Relaxed structures: P-3m1 PtTe2(0001) on C2/c SrSiO3(11-1)

11 cells of PtTe2(0001) on 2 of SrSiO3(11-1), with [14-50] along [112]; the film is strained by +3.9% and −3.9% in the plane and +0.5% along its normal. The learned potential PET-MAD placed the film on the substrate, for up to three pairs of terminations. DFT then relaxed up to 6 Å on each side of the interface, with the rest of the substrate held and the rest of the film rigid, and the same atoms of each slab alone.

The interface (144 O, 33 Pt, 48 Si, 48 Sr and 66 Te atoms), relaxed in r2SCAN+rVV10:
339
Lattice="-0.0818 10.9422 0 -14.2034 0 0 0 0 53.76" pbc="T T F"
O -11.338 5.192 7.284
O -4.236 5.192 7.284
Si -10.809 6.341 8.213
Si -3.708 6.341 8.213
O -11.064 7.919 8.185
O -3.962 7.919 8.185
O -9.141 6.262 8.452
O -2.039 6.262 8.452
Sr -12.452 3.675 8.759
Sr -5.351 3.675 8.759
Sr -8.815 8.805 8.812
Sr -1.713 8.805 8.812
O -13.687 9.973 9.05
O -6.586 9.973 9.05
O -7.394 4.489 9.42
O -0.292 4.489 9.42
Si -8.189 5.825 9.716
Si -1.088 5.825 9.716
O -11.477 5.9 9.735
O -4.375 5.9 9.735
O -13.425 1.711 9.948
O -6.324 1.711 9.948
Si -13.845 0.181 10.103
Si -6.743 0.181 10.103
O -7.501 7.186 10.217
O -0.399 7.186 10.217
O -8.417 0.215 10.337
O -1.315 0.215 10.337
Sr -12.36 8.245 10.402
Sr -5.258 8.245 10.402
Sr -8.695 2.799 10.734
Sr -1.593 2.799 10.734
O -9.201 5.372 10.972
O -2.099 5.372 10.972
O -10.114 9.213 10.993
O -3.013 9.213 10.993
O -11.154 3.68 11.052
O -4.053 3.68 11.052
Si -10.855 5.262 11.119
Si -3.754 5.262 11.119
Si -9.452 10.546 11.571
Si -2.35 10.546 11.571
O -13.27 10.626 11.566
O -6.169 10.626 11.566
O -10.142 0.874 12.133
O -3.041 0.874 12.133
O -11.241 6.241 12.302
O -4.139 6.241 12.302
Sr -12.258 1.974 12.485
Sr -5.157 1.974 12.485
Sr -8.809 7.397 12.612
Sr -1.707 7.397 12.612
O -7.653 2.956 12.837
O -0.552 2.956 12.837
O -8.425 10.067 12.79
O -1.324 10.067 12.79
Si -13.864 10.011 13.003
Si -6.763 10.011 13.003
O -13.485 8.472 13.075
O -6.384 8.472 13.075
Si -7.329 4.065 13.934
Si -0.227 4.065 13.934
O -7.713 5.61 13.863
O -0.612 5.61 13.863
O -13.448 0.148 14.139
O -6.346 0.148 14.139
O -12.775 4.017 14.154
O -5.673 4.017 14.154
Sr -12.384 6.657 14.36
Sr -5.283 6.657 14.36
Sr -8.854 1.146 14.458
Sr -1.752 1.146 14.458
O -9.947 7.715 14.749
O -2.845 7.715 14.749
O -11 2.249 14.87
O -3.898 2.249 14.87
Si -11.758 3.549 15.396
O -7.968 3.499 15.369
Si -4.656 3.549 15.396
O -0.867 3.499 15.369
O -9.987 10.338 15.802
O -2.885 10.338 15.802
O -11.064 4.88 15.936
O -3.962 4.88 15.936
Si -10.334 8.786 15.861
Si -3.232 8.786 15.861
O -11.989 8.689 16.054
O -4.887 8.689 16.054
Sr -12.343 0.386 16.332
Sr -5.241 0.386 16.332
Sr -8.833 5.857 16.332
Sr -1.731 5.857 16.332
O -12.778 3.025 16.61
O -5.677 3.025 16.61
O -13.703 6.833 16.728
O -6.601 6.833 16.728
Si -7.332 2.928 16.803
Si -0.23 2.928 16.803
O -7.679 1.375 16.861
O -0.577 1.375 16.861
Si -13.009 8.165 17.268
O -9.697 8.214 17.294
Si -5.908 8.165 17.268
O -2.596 8.214 17.294
O -13.767 9.464 17.794
O -6.665 9.464 17.794
O -7.718 3.998 17.915
O -0.617 3.998 17.915
Sr -8.812 10.568 18.206
Sr -1.71 10.568 18.206
Sr -12.383 5.056 18.304
Sr -5.281 5.056 18.304
O -11.238 0.623 18.525
O -4.136 0.623 18.525
O -11.993 7.697 18.51
O -4.891 7.697 18.51
Si -10.336 7.649 18.73
Si -3.235 7.649 18.73
O -9.952 6.104 18.801
O -2.851 6.104 18.801
Si -10.898 1.722 19.631
Si -3.796 1.722 19.631
O -11.282 3.267 19.56
O -4.18 3.267 19.56
O -9.997 8.748 19.836
O -2.895 8.748 19.836
O -9.241 1.674 19.852
O -2.14 1.674 19.852
Sr -8.851 4.315 20.058
Sr -1.749 4.315 20.058
Sr -12.505 9.745 20.156
Sr -5.403 9.745 20.156
O -13.516 5.372 20.446
O -6.414 5.372 20.446
O -7.549 10.849 20.568
O -0.447 10.849 20.568
O -11.537 1.157 21.067
Si -8.225 1.206 21.093
O -4.435 1.157 21.067
Si -1.123 1.206 21.093
O -13.556 7.995 21.5
O -6.454 7.995 21.5
O -7.531 2.537 21.634
O -0.429 2.537 21.634
Si -13.902 6.443 21.559
Si -6.801 6.443 21.559
O -8.456 6.346 21.752
O -1.354 6.346 21.752
Sr -12.401 3.514 22.03
Sr -5.3 3.514 22.03
Sr -8.891 8.985 22.03
Sr -1.79 8.985 22.03
O -9.245 0.682 22.307
O -2.143 0.682 22.307
O -10.17 4.491 22.425
O -3.068 4.491 22.425
Si -10.9 0.585 22.5
Si -3.799 0.585 22.5
O -11.329 9.975 22.559
O -4.227 9.975 22.559
Si -9.476 5.822 22.966
Si -2.374 5.822 22.966
O -13.266 5.872 22.992
O -6.164 5.872 22.992
O -10.234 7.122 23.491
O -3.132 7.122 23.491
O -11.287 1.656 23.613
O -4.185 1.656 23.613
Sr -12.38 8.225 23.903
Sr -5.278 8.225 23.903
Sr -8.85 2.713 24.002
Sr -1.748 2.713 24.002
O -8.46 5.354 24.207
O -1.358 5.354 24.207
O -7.786 9.223 24.223
O -0.684 9.223 24.223
Si -13.905 5.306 24.428
Si -6.803 5.306 24.428
O -13.521 3.761 24.499
O -6.419 3.761 24.499
O -7.759 0.901 25.291
O -0.638 0.914 25.294
Si -0.346 10.311 25.347
Si -7.447 10.303 25.351
O -13.572 6.412 25.53
O -6.474 6.417 25.528
O -12.89 10.247 25.553
O -5.787 10.261 25.564
Sr -12.407 1.981 25.767
Sr -5.309 1.979 25.752
Sr -8.972 7.405 25.874
Sr -1.87 7.417 25.856
O -2.881 3.162 26.044
O -9.968 3.158 26.069
O -11.103 8.49 26.234
O -3.995 8.505 26.225
O -8.044 9.683 26.784
O -0.951 9.701 26.78
Si -11.864 9.779 26.778
Si -4.755 9.787 26.785
Si -3.271 4.158 27.21
O -11.113 0.176 27.322
O -4 0.18 27.344
Si -10.35 4.143 27.25
O -10.065 5.724 27.333
O -2.98 5.738 27.282
O -11.998 4.002 27.423
O -4.92 4.025 27.371
Sr -12.539 6.604 27.643
Sr -5.436 6.614 27.639
Sr -8.845 1.111 27.826
Sr -1.736 1.141 27.898
O -12.83 9.196 28.016
O -5.718 9.192 28.018
O -6.609 2.183 28.12
O -13.669 2.175 28.232
Si -0.301 9.2 28.242
Si -7.392 9.204 28.259
O -7.794 7.664 28.402
O -0.694 7.657 28.362
O -9.681 3.523 28.629
O -2.615 3.545 28.595
Si -5.94 3.554 28.614
Si -12.991 3.554 28.699
O -6.745 4.885 28.922
O -13.812 4.882 28.983
O -0.58 10.344 29.291
O -7.657 10.374 29.283
Sr -12.449 0.47 29.622
Sr -5.314 0.527 29.586
Sr -1.643 5.774 29.619
Sr -8.727 5.757 29.662
O -4.952 3.141 29.864
O -11.97 3.199 29.948
O -10.17 1.337 29.966
Si -3.298 3.022 30.044
O -3.025 1.452 30.055
Si -10.335 2.911 30.052
O -9.62 3.831 31.145
O -2.752 4.112 31.073
Te -13.547 1.528 32.941
Te -8.44 7.482 32.922
Te -9.649 0.519 32.954
Te -7.069 3.56 32.968
Te -11.024 4.602 32.993
Te -0.622 5.556 33.03
Te -4.538 6.498 32.95
Te -12.325 8.505 32.966
Te -2.01 9.506 32.995
Te -5.809 10.503 32.983
Te -3.264 2.499 33.11
Pt -7.459 1.22 34.338
Pt -11.336 2.206 34.312
Pt -6.224 8.15 34.325
Pt -10.11 9.172 34.343
Pt -1.029 3.207 34.362
Pt -4.909 4.199 34.409
Pt -8.799 5.189 34.35
Pt -2.355 7.192 34.381
Pt -14 10.181 34.361
Pt -3.585 0.192 34.463
Pt -12.684 6.216 34.458
Te -1.38 0.892 35.733
Te -5.273 1.878 35.735
Te -9.151 2.869 35.66
Te -13.005 3.878 35.688
Te -2.695 4.869 35.732
Te -6.609 5.865 35.706
Te -10.471 6.857 35.729
Te -7.908 9.828 35.679
Te -11.777 10.833 35.676
Te -0.204 7.928 35.781
Te -4.062 8.766 35.754
Te -9.434 0.559 38.335
Te -13.315 1.553 38.335
Te -2.992 2.548 38.335
Te -6.873 3.543 38.335
Te -10.755 4.538 38.335
Te -0.432 5.532 38.335
Te -4.313 6.527 38.335
Te -8.194 7.522 38.335
Te -12.075 8.517 38.335
Te -1.753 9.511 38.335
Te -5.634 10.506 38.335
Pt -3.368 0.228 39.701
Pt -7.249 1.223 39.701
Pt -11.13 2.218 39.701
Pt -0.808 3.212 39.701
Pt -4.689 4.207 39.701
Pt -8.57 5.202 39.701
Pt -12.451 6.197 39.701
Pt -2.129 7.191 39.701
Pt -6.01 8.186 39.701
Pt -9.891 9.181 39.701
Pt -13.772 10.175 39.701
Te -1.184 0.892 41.068
Te -5.065 1.886 41.068
Te -8.946 2.881 41.068
Te -12.827 3.876 41.068
Te -2.504 4.871 41.068
Te -6.386 5.865 41.068
Te -10.267 6.86 41.068
Te -14.148 7.855 41.068
Te -3.825 8.85 41.068
Te -7.707 9.844 41.068
Te -11.588 10.839 41.068
Te -9.205 0.555 43.72
Te -13.086 1.55 43.72
Te -2.764 2.544 43.72
Te -6.645 3.539 43.72
Te -10.526 4.534 43.72
Te -0.204 5.529 43.72
Te -4.085 6.523 43.72
Te -7.966 7.518 43.72
Te -11.847 8.513 43.72
Te -1.525 9.507 43.72
Te -5.406 10.502 43.72
Pt -3.125 0.223 45.084
Pt -7.006 1.217 45.084
Pt -10.887 2.212 45.084
Pt -0.565 3.207 45.084
Pt -4.446 4.202 45.084
Pt -8.327 5.196 45.084
Pt -12.208 6.191 45.084
Pt -1.886 7.186 45.084
Pt -5.767 8.181 45.084
Pt -9.648 9.175 45.084
Pt -13.529 10.17 45.084
Te -0.925 0.886 46.468
Te -4.806 1.881 46.468
Te -8.687 2.876 46.468
Te -12.568 3.871 46.468
Te -2.246 4.865 46.468
Te -6.127 5.86 46.468
Te -10.008 6.855 46.468
Te -13.889 7.85 46.468
Te -3.567 8.844 46.468
Te -7.448 9.839 46.468
Te -11.329 10.834 46.468

The strained slab of P-3m1 PtTe2(0001) alone (33 Pt and 66 Te atoms), relaxed in r2SCAN+rVV10:
99
Lattice="-0.0818 10.9422 0 -14.2034 0 0 0 0 26.88" pbc="T T F"
Te -9.604 0.549 6.695
Te -13.485 1.544 6.696
Te -3.162 2.539 6.696
Te -7.044 3.533 6.696
Te -10.925 4.528 6.696
Te -0.603 5.522 6.695
Te -4.484 6.517 6.696
Te -8.365 7.512 6.695
Te -12.245 8.507 6.696
Te -1.924 9.502 6.695
Te -5.804 10.496 6.696
Pt -3.525 0.218 8.084
Pt -7.407 1.212 8.084
Pt -11.288 2.207 8.084
Pt -0.965 3.202 8.084
Pt -4.847 4.197 8.084
Pt -8.727 5.192 8.084
Pt -12.609 6.186 8.084
Pt -2.286 7.181 8.084
Pt -6.168 8.175 8.084
Pt -10.048 9.171 8.084
Pt -13.93 10.165 8.084
Te -1.328 0.883 9.428
Te -5.209 1.877 9.427
Te -9.09 2.873 9.427
Te -12.971 3.867 9.428
Te -2.649 4.862 9.427
Te -6.53 5.857 9.428
Te -10.411 6.851 9.427
Te -0.088 7.846 9.428
Te -3.97 8.841 9.427
Te -7.85 9.836 9.428
Te -11.732 10.83 9.427
Te -9.357 0.552 12.077
Te -13.237 1.546 12.077
Te -2.915 2.541 12.077
Te -6.796 3.536 12.077
Te -10.677 4.53 12.077
Te -0.355 5.525 12.077
Te -4.236 6.52 12.077
Te -8.117 7.515 12.077
Te -11.998 8.509 12.077
Te -1.676 9.504 12.077
Te -5.557 10.499 12.077
Pt -3.291 0.221 13.443
Pt -7.172 1.216 13.443
Pt -11.053 2.211 13.443
Pt -0.731 3.205 13.443
Pt -4.612 4.2 13.443
Pt -8.493 5.195 13.443
Pt -12.374 6.189 13.443
Pt -2.052 7.184 13.443
Pt -5.933 8.179 13.443
Pt -9.814 9.174 13.443
Pt -13.695 10.168 13.443
Te -1.106 0.885 14.81
Te -4.987 1.879 14.81
Te -8.869 2.874 14.81
Te -12.75 3.869 14.81
Te -2.427 4.864 14.81
Te -6.308 5.858 14.81
Te -10.189 6.853 14.81
Te -14.071 7.848 14.81
Te -3.748 8.842 14.81
Te -7.629 9.837 14.81
Te -11.511 10.832 14.81
Te -9.128 0.548 17.462
Te -13.009 1.542 17.462
Te -2.687 2.537 17.462
Te -6.568 3.532 17.462
Te -10.449 4.527 17.462
Te -0.127 5.521 17.462
Te -4.008 6.516 17.462
Te -7.889 7.511 17.462
Te -11.77 8.506 17.462
Te -1.448 9.5 17.462
Te -5.329 10.495 17.462
Pt -3.048 0.215 18.826
Pt -6.929 1.21 18.826
Pt -10.81 2.205 18.826
Pt -0.488 3.2 18.826
Pt -4.369 4.194 18.826
Pt -8.25 5.189 18.826
Pt -12.131 6.184 18.826
Pt -1.809 7.179 18.826
Pt -5.69 8.174 18.826
Pt -9.571 9.168 18.826
Pt -13.452 10.163 18.826
Te -0.848 0.879 20.21
Te -4.729 1.874 20.21
Te -8.61 2.869 20.21
Te -12.491 3.863 20.21
Te -2.169 4.858 20.21
Te -6.05 5.853 20.21
Te -9.931 6.848 20.21
Te -13.812 7.843 20.21
Te -3.49 8.837 20.21
Te -7.371 9.832 20.21
Te -11.252 10.827 20.21
